Relaxed crystal structures

SnSe (R-3m), relaxed in r2SCAN+rVV10:
{"group": "R-3m", "cell": {"a": 4.038, "c": 24.688}, "sites": [["Sn", "6c", 0, 0, 0.2131], ["Se", "6c", 0, 0, 0.396]]}

GeSe (R3m), relaxed in r2SCAN+rVV10:
{"group": "R3m", "cell": {"a": 3.745, "c": 36.075}, "sites": [["Se", "3a", 0, 0, 0], ["Ge", "3a", 0, 0, 0.7038], ["Ge", "3a", 0, 0, 0.4239], ["Se", "3a", 0, 0, 0.1278], ["Ge", "3a", 0, 0, 0.8731], ["Se", "3a", 0, 0, 0.5779]]}
